Relaxed surfaces of AlLiAs2Rb2 (Cmce)

Miller indices refer to the conventional cell with roughly a = 12.4 Å, b = 15.3 Å, c = 6.2 Å. A slab's termination, or an adsorbate's site, needn't be the most stable one. Unless it was free, the lattice is the bulk crystal's, which may come from another functional.

A (010) slab (8 Al, 16 As, 8 Li and 16 Rb atoms), relaxed in r2SCAN+rVV10:
48
Lattice="6.1684 0 0 0 12.2399 0 0 0 29.2161" pbc="T T F"
Rb 1.734 0 7.653
Rb 4.626 3.06 7.659
Rb 1.35 6.12 7.653
Rb 4.626 9.18 7.659
As 4.85 0 9.131
As 4.403 6.12 9.131
As 1.542 3.06 9.164
As 1.542 9.18 9.164
Li 3.079 1.459 10.552
Al 6.166 1.593 10.551
Al 3.087 4.527 10.551
Li 0.005 4.661 10.552
Li 0.005 7.579 10.552
Al 3.087 7.713 10.551
Al 6.166 10.647 10.551
Li 3.079 10.781 10.552
As 4.626 3.06 11.945
As 4.626 9.18 11.945
As 1.301 0 11.981
As 1.783 6.12 11.981
Rb 4.4 0 13.413
Rb 1.542 3.06 13.422
Rb 4.853 6.12 13.413
Rb 1.542 9.18 13.422
Rb 1.315 0 15.803
Rb 4.626 3.06 15.794
Rb 1.769 6.12 15.803
Rb 4.626 9.18 15.794
As 4.385 0 17.235
As 4.867 6.12 17.235
As 1.542 3.06 17.271
As 1.542 9.18 17.271
Li 6.163 1.459 18.664
Al 3.082 1.593 18.665
Al 0.003 4.527 18.665
Li 3.09 4.661 18.664
Li 3.09 7.579 18.664
Al 0.003 7.713 18.665
Al 3.082 10.647 18.665
Li 6.163 10.781 18.664
As 1.765 0 20.085
As 4.626 3.06 20.052
As 1.319 6.12 20.085
As 4.626 9.18 20.052
Rb 4.818 0 21.563
Rb 1.542 3.06 21.557
Rb 4.435 6.12 21.563
Rb 1.542 9.18 21.557

A (110) slab (8 Al, 16 As, 8 Li and 16 Rb atoms), relaxed in r2SCAN+rVV10:
48
Lattice="6.1684 0 0 0 9.8871 0 0 0 33.7337" pbc="T T F"
Rb 1.722 7.891 7.459
As 4.64 2.875 7.798
Rb 1.564 4.027 8.046
Li 3.167 0.932 8.438
Al 5.828 1.027 8.557
As 4.833 8.715 8.601
Rb 4.646 5.653 10.012
As 1.358 1.024 10.296
Li 3.099 8.88 10.628
Al 0.014 8.794 10.724
As 1.563 6.826 10.998
Rb 4.376 2.213 11.342
Rb 1.324 3.873 12.595
As 4.654 9.029 12.745
Al 3.105 7.03 13.05
Li 0.011 6.946 13.16
As 4.407 4.956 13.531
Rb 1.564 0.28 13.654
Rb 4.64 1.974 15.183
As 1.793 7.188 15.197
Li 0.014 5.176 15.556
Al 3.096 5.102 15.661
As 1.553 3.115 16.034
Rb 4.865 8.279 16.089
Rb 1.781 0.131 17.644
As 4.637 5.295 17.699
Al 0.012 3.308 18.073
Li 3.099 3.234 18.177
As 4.877 1.222 18.536
Rb 1.556 6.436 18.55
Rb 4.648 8.13 20.08
As 1.323 3.454 20.203
Li 3.096 1.464 20.574
Al 0.021 1.38 20.683
As 1.57 9.268 20.988
Rb 4.408 4.537 21.139
Rb 1.292 6.197 22.392
As 4.647 1.583 22.736
Al 3.098 9.502 23.009
Li 0.015 9.417 23.106
As 4.443 7.386 23.438
Rb 1.562 2.757 23.722
As 1.749 9.582 25.133
Al 2.744 7.383 25.177
Li 0.083 7.477 25.296
Rb 4.649 4.383 25.688
As 1.556 5.535 25.936
Rb 4.806 0.519 26.274

A (010) slab (12 Al, 24 As, 12 Li and 24 Rb atoms), relaxed in r2SCAN+rVV10 with the first 24 atoms held:
72
Lattice="6.1684 0 0 0 12.2399 0 0 0 36.9814" pbc="T T F"
Rb 1.322 0 15.733
Rb 4.626 3.06 15.715
Rb 1.762 6.12 15.733
Rb 4.626 9.18 15.715
As 4.399 0 17.101
As 1.542 3.06 17.131
As 4.854 6.12 17.101
As 1.542 9.18 17.131
Li 0 1.457 18.491
Al 3.084 1.595 18.491
Al 0 4.525 18.491
Li 3.084 4.663 18.491
Li 3.084 7.577 18.491
Al 0 7.715 18.491
Al 3.084 10.645 18.491
Li 0 10.783 18.491
As 1.77 0 19.881
As 4.626 3.06 19.85
As 1.314 6.12 19.881
As 4.626 9.18 19.85
Rb 4.846 0 21.248
Rb 4.406 6.12 21.248
Rb 1.542 3.06 21.266
Rb 1.542 9.18 21.266
Rb 1.73 0 7.574
Rb 4.626 3.06 7.582
Rb 1.354 6.12 7.574
Rb 4.626 9.18 7.582
As 4.849 0 9.049
As 4.403 6.12 9.049
As 1.542 3.06 9.083
As 1.542 9.18 9.083
Li 3.079 1.458 10.469
Al 6.166 1.592 10.469
Al 3.087 4.528 10.469
Li 0.006 4.662 10.469
Li 0.006 7.578 10.469
Al 3.087 7.712 10.469
Al 6.166 10.648 10.469
Li 3.079 10.782 10.469
As 1.303 0 11.898
As 4.626 3.06 11.862
As 1.782 6.12 11.898
As 4.626 9.18 11.862
Rb 4.401 0 13.326
Rb 1.542 3.06 13.335
Rb 4.851 6.12 13.326
Rb 1.542 9.18 13.335
Rb 4.626 3.06 23.646
Rb 4.626 9.18 23.646
Rb 1.767 0 23.656
Rb 1.317 6.12 23.656
As 4.866 0 25.084
As 1.542 3.06 25.12
As 4.387 6.12 25.084
As 1.542 9.18 25.12
Li 3.09 1.458 26.512
Al 0.003 1.592 26.512
Al 3.082 4.528 26.512
Li 6.163 4.662 26.512
Li 6.163 7.578 26.512
Al 3.082 7.712 26.512
Al 0.003 10.648 26.512
Li 3.09 10.782 26.512
As 1.319 0 27.932
As 4.626 3.06 27.898
As 1.765 6.12 27.932
As 4.626 9.18 27.898
Rb 4.438 0 29.407
Rb 1.542 3.06 29.4
Rb 4.814 6.12 29.407
Rb 1.542 9.18 29.4
